Relaxed structures from a DFT study of these cases:
- MoO2Cl2 adsorbed on a full inhibitor layer of (dimethylamino)trimethylsilane (bound by SiMe3(NMe2) + H* → SiC3H9* + C2H7N; 2.8 per nm²), less one molecule per cell, on amorphous SiO2 with 4.1 OH per nm²
- the reaction O-H* + MoO2Cl2 → O-MoO2Cl* + HCl at a full inhibitor layer of (dimethylamino)trimethylsilane (bound by SiMe3(NMe2) + H* → SiC3H9* + C2H7N; 2.8 per nm²), less one molecule per cell, on amorphous SiO2 with 4.1 OH per nm²
- the reaction O-[C3H9Si]* + MoO2Cl2 → O-MoO2Cl* + [C3H9Si]Cl at a full inhibitor layer of (dimethylamino)trimethylsilane (bound by SiMe3(NMe2) + H* → SiC3H9* + C2H7N; 2.8 per nm²), less one molecule per cell, on amorphous SiO2 with 4.1 OH per nm²
- the reaction O-[C3H9Si]* + MoO2Cl2 → O-MoOCl2(O[C3H9Si])* at a full inhibitor layer of (dimethylamino)trimethylsilane (bound by SiMe3(NMe2) + H* → SiC3H9* + C2H7N; 2.8 per nm²) on amorphous SiO2 with 4.1 OH per nm²
- the reaction O-H* + MoO2Cl2 → O-MoO2Cl* + HCl at a full inhibitor layer of (dimethylamino)trimethylsilane (bound by SiMe3(NMe2) + H* → SiC3H9* + C2H7N; 2.8 per nm²) on amorphous SiO2 with 4.1 OH per nm²
- MoO2Cl2 adsorbed on a full inhibitor layer of (dimethylamino)trimethylsilane (bound by SiMe3(NMe2) + H* → SiC3H9* + C2H7N; 2.8 per nm²) on amorphous SiO2 with 4.1 OH per nm²

They can include metastable forms and reference structures, such as a clean host or a free molecule. Learned potentials proposed many of the starting structures, and made any amorphous part.

A slab (C9Cl2H36MoO62Si32), relaxed in r2SCAN+rVV10 with the first 34 atoms held:
142
Lattice="12.0481 0 0 -0.1842 12.0409 0 0 0 27.5" pbc="T T F"
H 6.495 8.504 6
H 1.397 2.37 6.221
H 5.891 4.253 6.189
H 11.44 11.547 6.235
O 0.269 11.591 6.618
O 0.771 2.226 6.933
O 8.161 3.645 7.092
H 10.633 4.226 7.212
Si 6.606 3.958 7.436
Si 6.571 8.685 7.449
Si 0.771 0.764 7.654
O 7.192 10.182 7.743
H 2.94 4.14 7.884
Si 9.444 3.98 8.027
O 5.941 2.668 8.148
O 7.549 7.546 8.092
O 5.076 8.57 8.086
O 2.237 0.405 8.21
O 6.488 5.182 8.481
O 9.145 0.083 8.704
O 11.695 0.874 8.784
O 9.067 5.368 8.81
O 3.884 10.753 8.875
O 9.703 2.679 8.951
Si 7.654 6.183 8.968
Si 7.948 10.878 9
Si 3.326 0.06 9.347
Si 10.2 1.178 9.301
Si 4.285 9.267 9.312
O 8.806 9.659 9.647
O 2.968 8.441 9.835
O 6.863 11.426 10.101
O 5.329 9.28 10.562
O 2.308 11.819 10.685
Si 3.011 4.306 9.331
O 3.022 5.901 9.469
O 4.47 1.163 9.662
Si 5.357 2.517 9.657
O 4.375 3.744 9.989
O 1.796 3.624 10.16
O 7.305 6.448 10.522
Si 2.851 7.026 10.585
O 6.546 2.64 10.759
O 10.338 1.096 10.907
Si 9.223 9.48 11.205
O 1.41 6.785 11.297
O 10.707 10.023 11.45
O 11.747 3.266 11.571
O 4.136 7.043 11.593
O 9.053 3.18 11.748
Si 1.313 3.332 11.681
O 9.021 7.964 11.712
Si 7.123 11.47 11.718
Si 10.46 2.361 11.927
Si 7.68 7.082 11.948
Si 4.974 8.41 11.92
Si 7.609 2.461 11.963
Si 2.008 0.316 12.127
O 7.9 0.877 12.07
O 8.219 10.369 12.087
O 2.003 1.949 12.213
O 0.307 11.888 12.344
O 6.418 7.971 12.522
O 1.71 4.587 12.663
Si 1.182 6.131 12.773
Si 11.402 10.664 12.764
O 5.933 11.195 12.784
O 3.992 9.268 12.87
O 7.989 5.967 13.073
O 0.276 9.439 13.287
O 2.752 11.645 13.252
O 10.697 1.859 13.433
O 7.088 2.877 13.44
O 11.723 6.108 13.397
O 1.926 7.226 13.728
O 10.299 11.29 13.79
Si 3.371 10.31 13.946
Si 1.15 8.549 14.319
Si 5.954 11.307 14.43
Si 10.213 0.72 14.48
H 4.206 3.216 14.535
H 5.029 4.78 14.592
Si 8.298 6.219 14.653
O 6.108 0.836 14.793
O 8.677 1.146 14.828
Si 7.27 1.946 14.775
O 9.696 7.029 14.773
H 6.677 7.744 14.795
Si 11.244 6.636 14.875
O 2.286 9.538 14.872
O 4.536 10.742 14.953
C 4.483 4.046 15.191
O 7.134 10.501 15.154
O 7.084 7.049 15.324
O 0.054 7.948 15.345
H 1.691 2.169 15.37
H 3.562 4.524 15.536
O 8.583 4.881 15.515
H 7.899 4.193 15.709
O 11.032 0.731 15.836
H 0.43 3.3 15.854
O 6.989 2.923 16.04
O 11.557 5.547 16.044
C 1.103 2.522 16.224
H 9.912 9.993 16.217
H 1.621 11.435 16.326
Si 5.489 3.482 16.649
H 9.175 8.455 16.665
Si 7.523 10.298 16.79
H 4.391 1.263 16.941
H 1.8 2.972 16.933
C 9.201 9.518 16.896
Si 0.135 1.109 16.96
H 9.196 5.095 17.096
O 2.081 6.174 17.079
H 6.13 8.269 17.178
C 1.046 11.676 17.221
H 8.57 0.545 17.322
H 6.398 5.702 17.285
H 6.813 0.465 17.502
H 5.214 9.75 17.489
H 0.473 10.786 17.498
C 4.653 2.109 17.581
Mo 0.505 5.944 17.624
C 6.193 9.275 17.591
C 7.558 11.954 17.644
C 5.891 4.88 17.793
H 9.588 9.626 17.913
H 3.731 2.497 18.022
H 1.763 11.869 18.025
H 4.957 5.279 18.199
O 0.054 7.403 18.313
H 5.273 1.748 18.404
H 10.61 2.366 18.428
Cl 9.573 5.263 18.356
C 11.261 1.495 18.524
H 6.512 4.555 18.63
H 6.404 9.181 18.66
H 7.669 11.782 18.719
H 10.637 0.634 18.781
Cl 0.771 4.442 19.304
H 11.938 1.673 19.361

A slab (C9ClH35MoO62Si32), relaxed in r2SCAN+rVV10 with the first 34 atoms held:
140
Lattice="12.0481 0 0 -0.1842 12.0409 0 0 0 27.5" pbc="T T F"
H 6.495 8.504 6
H 1.397 2.37 6.221
H 5.891 4.253 6.189
H 11.44 11.547 6.235
O 0.269 11.591 6.618
O 0.771 2.226 6.933
O 8.161 3.645 7.092
H 10.633 4.226 7.212
Si 6.606 3.958 7.436
Si 6.571 8.685 7.449
Si 0.771 0.764 7.654
O 7.192 10.182 7.743
H 2.94 4.14 7.884
Si 9.444 3.98 8.027
O 5.941 2.668 8.148
O 7.549 7.546 8.092
O 5.076 8.57 8.086
O 2.237 0.405 8.21
O 6.488 5.182 8.481
O 9.145 0.083 8.704
O 11.695 0.874 8.784
O 9.067 5.368 8.81
O 3.884 10.753 8.875
O 9.703 2.679 8.951
Si 7.654 6.183 8.968
Si 7.948 10.878 9
Si 3.326 0.06 9.347
Si 10.2 1.178 9.301
Si 4.285 9.267 9.312
O 8.806 9.659 9.647
O 2.968 8.441 9.835
O 6.863 11.426 10.101
O 5.329 9.28 10.562
O 2.308 11.819 10.685
Si 3.008 4.303 9.332
O 3.006 5.898 9.479
O 4.469 1.165 9.663
Si 5.358 2.518 9.66
O 4.376 3.747 9.987
O 1.796 3.61 10.156
O 7.295 6.461 10.515
Si 2.848 7.028 10.591
O 6.542 2.64 10.769
O 10.343 1.098 10.906
Si 9.224 9.478 11.203
O 1.413 6.791 11.319
O 10.711 10.016 11.446
O 11.749 3.271 11.58
O 4.136 7.043 11.593
Si 1.317 3.327 11.681
O 9.021 7.962 11.707
Si 7.125 11.469 11.718
O 9.053 3.178 11.755
Si 10.461 2.362 11.928
Si 7.679 7.083 11.944
Si 4.977 8.41 11.921
Si 7.608 2.459 11.974
Si 2.01 0.31 12.129
O 7.904 0.875 12.069
O 8.223 10.369 12.086
O 2 1.943 12.215
O 0.313 11.873 12.349
O 6.418 7.97 12.528
O 1.735 4.58 12.658
Si 1.202 6.119 12.79
Si 11.408 10.648 12.762
O 5.936 11.191 12.786
O 3.991 9.264 12.873
O 7.99 5.951 13.04
O 0.279 9.417 13.281
O 2.757 11.643 13.253
O 10.705 1.845 13.428
O 11.755 6.066 13.441
O 7.094 2.861 13.456
O 1.943 7.217 13.749
O 10.308 11.271 13.791
Si 3.373 10.308 13.948
Si 1.153 8.541 14.324
Si 5.959 11.301 14.432
Si 10.231 0.705 14.476
H 4.304 3.398 14.588
Si 8.334 6.131 14.625
H 5.178 4.929 14.738
O 9.69 7.034 14.725
O 6.125 0.826 14.804
O 8.697 1.119 14.836
Si 7.295 1.931 14.79
H 6.654 7.573 14.844
Si 11.232 6.644 14.882
O 2.283 9.541 14.876
O 4.54 10.738 14.955
H 1.738 2.151 15.125
O 7.138 10.49 15.155
C 4.606 4.18 15.291
O 8.722 4.775 15.377
O 7.1 6.89 15.356
O 0.06 7.936 15.351
H 0.47 3.319 15.509
H 8.06 4.155 15.739
H 3.694 4.662 15.655
O 11.077 0.714 15.819
C 1.151 2.581 15.942
O 7.042 2.879 16.079
O 11.46 5.554 16.085
H 9.937 10.006 16.282
H 1.702 11.519 16.386
H 9.168 8.442 16.549
H 1.84 3.109 16.604
Si 5.585 3.486 16.712
Si 0.213 1.249 16.843
Si 7.525 10.271 16.783
H 4.373 1.319 16.871
C 9.196 9.477 16.885
H 6.154 8.226 17.148
H 8.588 0.501 17.346
C 1.134 11.856 17.255
H 6.832 0.435 17.535
H 6.69 5.568 17.482
H 5.214 9.695 17.457
C 4.647 2.122 17.559
C 6.197 9.231 17.569
H 0.558 11.003 17.625
C 7.572 11.912 17.664
C 6.081 4.785 17.937
Mo 11.583 5.71 17.946
H 9.542 9.488 17.923
H 2.039 0.09 18.029
H 3.725 2.537 17.976
H 10.593 2.561 18.114
H 5.211 1.693 18.389
C 11.373 1.837 18.365
H 5.19 5.262 18.354
O -0.103 7.295 18.357
O 0.803 4.753 18.505
H 6.397 9.132 18.639
H 7.689 11.722 18.735
H 6.641 4.346 18.765
H 10.879 0.991 18.85
Cl 9.639 5.166 18.959
H -0.003 2.3 19.09

A slab (C9H36O60Si32), relaxed in r2SCAN+rVV10 with the first 34 atoms held:
137
Lattice="12.0481 0 0 -0.1842 12.0409 0 0 0 27.5" pbc="T T F"
H 6.495 8.504 6
H 1.397 2.37 6.221
H 5.891 4.253 6.189
H 11.44 11.547 6.235
O 0.269 11.591 6.618
O 0.771 2.226 6.933
O 8.161 3.645 7.092
H 10.633 4.226 7.212
Si 6.606 3.958 7.436
Si 6.571 8.685 7.449
Si 0.771 0.764 7.654
O 7.192 10.182 7.743
H 2.94 4.14 7.884
Si 9.444 3.98 8.027
O 5.941 2.668 8.148
O 7.549 7.546 8.092
O 5.076 8.57 8.086
O 2.237 0.405 8.21
O 6.488 5.182 8.481
O 9.145 0.083 8.704
O 11.695 0.874 8.784
O 9.067 5.368 8.81
O 3.884 10.753 8.875
O 9.703 2.679 8.951
Si 7.654 6.183 8.968
Si 7.948 10.878 9
Si 3.326 0.06 9.347
Si 10.2 1.178 9.301
Si 4.285 9.267 9.312
O 8.806 9.659 9.647
O 2.968 8.441 9.835
O 6.863 11.426 10.101
O 5.329 9.28 10.562
O 2.308 11.819 10.685
Si 3.013 4.302 9.327
O 3.04 5.898 9.452
O 4.471 1.161 9.661
Si 5.356 2.515 9.656
O 4.374 3.74 9.991
O 1.796 3.615 10.149
O 7.289 6.453 10.515
Si 2.86 7.019 10.569
O 6.542 2.637 10.759
O 10.337 1.099 10.907
Si 9.212 9.479 11.211
O 1.414 6.775 11.26
O 10.693 10.012 11.5
O 11.738 3.275 11.556
O 4.139 7.038 11.584
O 9.042 3.186 11.745
Si 1.306 3.325 11.669
O 9.007 7.961 11.704
Si 7.114 11.476 11.719
Si 10.452 2.373 11.916
Si 7.671 7.078 11.943
Si 4.971 8.406 11.919
Si 7.602 2.463 11.965
Si 1.994 0.294 12.13
O 7.899 0.88 12.072
O 8.203 10.368 12.091
O 1.971 1.929 12.202
O 0.309 11.832 12.372
O 6.41 7.962 12.531
O 1.718 4.582 12.642
Si 1.185 6.129 12.737
Si 11.38 10.638 12.826
O 5.916 11.215 12.782
O 3.991 9.257 12.878
O 7.985 5.95 13.045
O 11.727 6.134 13.333
O 2.74 11.623 13.256
O 10.69 1.876 13.424
O 7.072 2.876 13.441
O 0.185 9.395 13.415
O 1.946 7.222 13.686
O 10.299 11.314 13.846
Si 3.352 10.287 13.955
Si 1.134 8.482 14.363
Si 5.928 11.324 14.427
Si 10.21 0.76 14.492
Si 8.352 6.157 14.62
H 4.24 3.513 14.68
O 9.713 7.035 14.716
O 6.085 0.852 14.805
O 8.665 1.148 14.828
Si 7.26 1.951 14.777
H 5.201 4.993 14.781
H 6.629 7.543 14.819
H 1.893 1.806 14.949
Si 11.243 6.54 14.859
O 2.27 9.504 14.883
O 4.519 10.74 14.956
O 7.122 10.534 15.146
H 0.808 3.189 15.179
C 4.61 4.282 15.363
O 8.726 4.788 15.385
O 7.115 6.907 15.355
O 0.133 7.761 15.414
C 1.371 2.409 15.696
H 8.048 4.159 15.712
H 3.74 4.817 15.753
O 11.026 0.857 15.855
H 10.57 4.778 15.925
O 11.39 5.294 15.876
O 7.031 2.915 16.06
H 2.13 2.907 16.301
H 9.272 8.605 16.342
H 9.968 10.224 16.372
H 1.336 11.291 16.568
Si 5.615 3.551 16.746
Si 0.26 1.374 16.767
C 9.225 9.573 16.838
Si 7.532 10.315 16.765
H 4.414 1.383 16.941
H 6.168 8.259 17.103
H 8.561 0.551 17.352
C 0.957 11.901 17.391
H 6.804 0.464 17.532
H 6.73 5.641 17.47
H 5.248 9.719 17.495
C 4.683 2.197 17.618
C 6.231 9.246 17.559
C 7.551 11.951 17.662
H 11.109 3.268 17.824
H 9.516 9.434 17.883
H 1.996 0.134 18.016
H 3.758 2.609 18.031
C 6.203 4.822 17.961
H 0.292 11.274 17.99
C 11.605 2.362 18.178
H 5.254 1.784 18.452
H 5.354 5.254 18.498
H 6.465 9.108 18.619
H 10.877 1.773 18.741
H 6.87 4.372 18.7
H 7.663 11.755 18.733
H 0.343 2.671 18.872

A slab (C9Cl2H36MoO62Si32), relaxed in r2SCAN+rVV10 with the first 34 atoms held:
142
Lattice="12.0481 0 0 -0.1842 12.0409 0 0 0 27.5" pbc="T T F"
H 6.495 8.504 6
H 1.397 2.37 6.221
H 5.891 4.253 6.189
H 11.44 11.547 6.235
O 0.269 11.591 6.618
O 0.771 2.226 6.933
O 8.161 3.645 7.092
H 10.633 4.226 7.212
Si 6.606 3.958 7.436
Si 6.571 8.685 7.449
Si 0.771 0.764 7.654
O 7.192 10.182 7.743
H 2.94 4.14 7.884
Si 9.444 3.98 8.027
O 5.941 2.668 8.148
O 7.549 7.546 8.092
O 5.076 8.57 8.086
O 2.237 0.405 8.21
O 6.488 5.182 8.481
O 9.145 0.083 8.704
O 11.695 0.874 8.784
O 9.067 5.368 8.81
O 3.884 10.753 8.875
O 9.703 2.679 8.951
Si 7.654 6.183 8.968
Si 7.948 10.878 9
Si 3.326 0.06 9.347
Si 10.2 1.178 9.301
Si 4.285 9.267 9.312
O 8.806 9.659 9.647
O 2.968 8.441 9.835
O 6.863 11.426 10.101
O 5.329 9.28 10.562
O 2.308 11.819 10.685
Si 2.997 4.295 9.329
O 3.015 5.89 9.46
O 4.478 1.16 9.666
Si 5.36 2.521 9.67
O 4.363 3.739 9.989
O 1.779 3.595 10.144
O 7.303 6.452 10.515
Si 2.859 7.019 10.574
O 6.516 2.672 10.823
O 10.311 1.073 10.908
Si 9.251 9.493 11.195
O 1.417 6.781 11.276
O 10.747 9.995 11.446
O 11.733 3.216 11.591
O 4.149 7.029 11.573
Si 1.302 3.295 11.668
O 9.032 7.982 11.696
Si 7.115 11.449 11.726
O 9.043 3.151 11.803
Si 7.675 7.127 11.918
Si 4.965 8.407 11.913
Si 10.446 2.313 11.953
Si 7.588 2.455 12.023
Si 2.013 0.283 12.138
O 7.836 0.871 12.092
O 8.269 10.404 12.083
O 1.994 1.916 12.202
O 0.329 11.817 12.368
O 6.427 8.019 12.477
O 1.706 4.559 12.63
Si 1.175 6.103 12.736
Si 11.445 10.576 12.786
O 5.955 11.119 12.815
O 3.962 9.242 12.859
O 7.992 6.043 13.061
O 11.707 6.121 13.315
O 0.27 9.323 13.313
O 2.75 11.607 13.266
O 10.688 1.771 13.445
O 7.151 2.832 13.563
O 1.955 7.144 13.724
O 10.373 11.186 13.846
Si 3.343 10.257 13.959
Si 1.145 8.431 14.349
Si 10.263 0.618 14.508
Si 5.94 11.233 14.462
Si 8.21 6.407 14.635
H 5.102 3.871 14.726
H 3.434 4.424 14.724
H 7.363 4.396 14.732
O 6.124 0.763 14.831
O 8.694 0.906 14.794
H 0.62 2.797 14.849
Si 7.35 1.8 14.854
Si 11.316 6.435 14.893
O 9.744 6.762 14.92
H 7.242 8.462 14.883
O 2.269 9.46 14.879
H 2.041 1.75 14.951
O 4.509 10.689 14.965
H 4.729 5.577 15.058
C 4.402 4.547 15.218
O 7.218 7.538 15.172
O 7.087 10.386 15.216
O 7.784 5.004 15.364
O 0.095 7.764 15.382
C 1.306 2.303 15.54
O 11.769 5.226 15.844
O 11.055 0.707 15.883
H 11.154 4.491 16.019
H 1.828 3.094 16.076
O 7.232 2.683 16.191
H 1.35 11.102 16.307
H 9.356 8.659 16.446
O 9.893 3.382 16.459
H 3.832 1.768 16.625
H 9.916 10.332 16.563
Si 0.355 1.207 16.716
Si 7.47 10.237 16.877
Si 4.202 4.19 17.03
C 9.21 9.603 16.968
Mo 8.427 3.782 17.227
C 1.102 11.709 17.178
H 1.873 5.002 17.273
H 8.38 0.516 17.411
H 6.322 8.08 17.365
H 5.197 9.446 17.412
C 4.154 2.38 17.468
H 6.623 0.364 17.584
H 3.043 6.272 17.614
C 6.21 9.12 17.666
H 2.037 11.947 17.69
C 7.391 11.89 17.721
H 5.151 2.047 17.757
C 2.831 5.21 17.756
H 0.504 11.089 17.853
Cl 5.921 4.942 18.034
Cl 8.978 5.908 17.97
H 9.474 9.44 18.017
H 11.791 3.178 18.125
C 11.922 2.106 18.274
H 3.479 2.2 18.308
H 10.99 1.714 18.687
O 8.446 2.946 18.682
H 2.723 5.027 18.827
H 6.31 9.174 18.753
H 7.512 11.722 18.796
H 0.652 1.966 19.029

A slab (C6ClH27MoO62Si31), relaxed in r2SCAN+rVV10 with the first 34 atoms held:
128
Lattice="12.0481 0 0 -0.1842 12.0409 0 0 0 27.5" pbc="T T F"
H 6.495 8.504 6
H 1.397 2.37 6.221
H 5.891 4.253 6.189
H 11.44 11.547 6.235
O 0.269 11.591 6.618
O 0.771 2.226 6.933
O 8.161 3.645 7.092
H 10.633 4.226 7.212
Si 6.606 3.958 7.436
Si 6.571 8.685 7.449
Si 0.771 0.764 7.654
O 7.192 10.182 7.743
H 2.94 4.14 7.884
Si 9.444 3.98 8.027
O 5.941 2.668 8.148
O 7.549 7.546 8.092
O 5.076 8.57 8.086
O 2.237 0.405 8.21
O 6.488 5.182 8.481
O 9.145 0.083 8.704
O 11.695 0.874 8.784
O 9.067 5.368 8.81
O 3.884 10.753 8.875
O 9.703 2.679 8.951
Si 7.654 6.183 8.968
Si 7.948 10.878 9
Si 3.326 0.06 9.347
Si 10.2 1.178 9.301
Si 4.285 9.267 9.312
O 8.806 9.659 9.647
O 2.968 8.441 9.835
O 6.863 11.426 10.101
O 5.329 9.28 10.562
O 2.308 11.819 10.685
Si 2.996 4.294 9.328
O 3.005 5.889 9.456
O 4.476 1.163 9.667
Si 5.356 2.524 9.668
O 4.365 3.746 9.986
O 1.785 3.584 10.143
O 7.314 6.452 10.517
Si 2.854 7.018 10.571
O 6.512 2.675 10.821
O 10.298 1.071 10.908
Si 9.25 9.502 11.197
O 1.411 6.785 11.271
O 10.738 10.016 11.457
O 11.728 3.217 11.561
O 4.15 7.022 11.564
Si 1.296 3.293 11.665
O 9.036 7.992 11.703
Si 7.107 11.446 11.725
O 9.033 3.15 11.804
Si 10.443 2.322 11.942
Si 7.685 7.126 11.922
Si 4.965 8.399 11.911
Si 7.579 2.456 12.022
Si 2.014 0.283 12.139
O 7.812 0.871 12.106
O 8.269 10.412 12.088
O 1.986 1.916 12.213
O 0.328 11.823 12.366
O 6.427 8.005 12.478
O 1.686 4.56 12.624
Si 1.155 6.102 12.727
Si 11.445 10.588 12.796
O 5.942 11.096 12.8
O 3.954 9.222 12.86
O 8.029 6.039 13.056
O 11.68 6.128 13.296
O 0.253 9.326 13.32
O 2.747 11.589 13.259
O 10.698 1.794 13.435
O 7.141 2.834 13.566
O 1.929 7.14 13.72
O 10.403 11.211 13.884
Si 3.329 10.237 13.958
Si 1.12 8.421 14.352
Si 5.928 11.208 14.446
Si 10.284 0.656 14.513
Si 8.201 6.349 14.645
H 7.332 4.345 14.664
O 6.124 0.739 14.807
O 8.707 0.924 14.788
Si 7.342 1.776 14.831
Si 11.323 6.382 14.892
H 7.295 8.439 14.862
O 2.247 9.451 14.881
O 9.737 6.613 15.03
O 4.502 10.666 14.96
H 2.066 1.231 15.112
O 7.252 7.523 15.171
O 7.087 10.378 15.201
O 7.685 4.957 15.336
O 0.055 7.749 15.369
H 1.295 2.782 15.488
O 11.858 5.145 15.763
O 11.054 0.836 15.888
C 1.67 1.85 15.92
O 7.219 2.628 16.197
H 11.206 4.572 16.2
H 9.845 10.037 16.369
H 0.832 10.664 16.502
H 2.509 2.106 16.572
H 9.177 8.437 16.707
Si 0.335 0.978 16.878
O 9.809 3.81 16.89
Si 7.435 10.223 16.866
C 9.133 9.487 16.991
H 5.971 8.234 17.148
Mo 8.177 3.78 17.344
H 8.498 0.447 17.407
C 0.657 11.3 17.371
H 6.732 0.423 17.564
C 6.088 9.201 17.634
H 5.133 9.73 17.582
C 7.459 11.88 17.706
H 1.584 11.319 17.949
H 9.477 9.565 18.026
H -0.11 10.824 17.986
H 11.816 3.012 18.189
Cl 7.564 5.821 18.162
C 11.894 1.943 18.387
H 6.313 9.027 18.69
H 10.933 1.607 18.784
O 8.146 2.892 18.768
H 7.556 11.7 18.781
H 0.595 1.802 19.17
